Relaxed crystal structures

LuHfTiRu3 (P3m1), relaxed in r2SCAN:
{"group": "P3m1", "cell": {"a": 4.516, "c": 5.584}, "sites": [["Hf", "1a", 0, 0, 0], ["Ti", "1c", "2/3", "1/3", 0.3251], ["Lu", "1b", "1/3", "2/3", 0.6578], ["Ru", "1b", "1/3", "2/3", 0.1669], ["Ru", "1a", 0, 0, 0.4814], ["Ru", "1c", "2/3", "1/3", 0.8394]]}

LuHf2TiRu2Ir2 (R-3m), relaxed in r2SCAN:
{"group": "R-3m", "cell": {"a": 4.56, "c": 22.457}, "sites": [["Lu", "3a", 0, 0, 0], ["Ti", "3b", 0, 0, 0.5], ["Hf", "6c", 0, 0, 0.2471], ["Ru", "6c", 0, 0, 0.1284], ["Ir", "6c", 0, 0, 0.3805]]}

CaHf2TiRu4 (R-3m), relaxed in r2SCAN:
{"group": "R-3m", "cell": {"a": 4.532, "c": 22.432}, "sites": [["Ca", "3a", 0, 0, 0], ["Ti", "3b", 0, 0, 0.5], ["Hf", "6c", 0, 0, 0.2483], ["Ru", "6c", 0, 0, 0.1303], ["Ru", "6c", 0, 0, 0.3825]]}

YHf3TiRu5 (R3m), relaxed in r2SCAN:
{"group": "R3m", "cell": {"a": 4.558, "c": 28.152}, "sites": [["Y", "3a", 0, 0, 0], ["Ru", "3a", 0, 0, 0.1001], ["Hf", "3a", 0, 0, 0.1975], ["Ru", "3a", 0, 0, 0.2966], ["Ti", "3a", 0, 0, 0.4003], ["Ru", "3a", 0, 0, 0.4967], ["Hf", "3a", 0, 0, 0.5975], ["Ru", "3a", 0, 0, 0.7026], ["Hf", "3a", 0, 0, 0.7973], ["Ru", "3a", 0, 0, 0.8954]]}

MgHfTiRu3 (P3m1), relaxed in r2SCAN:
{"group": "P3m1", "cell": {"a": 4.426, "c": 5.404}, "sites": [["Hf", "1a", 0, 0, 0], ["Ti", "1c", "2/3", "1/3", 0.3538], ["Mg", "1b", "1/3", "2/3", 0.6721], ["Ru", "1b", "1/3", "2/3", 0.1806], ["Ru", "1a", 0, 0, 0.4944], ["Ru", "1c", "2/3", "1/3", 0.8442]]}
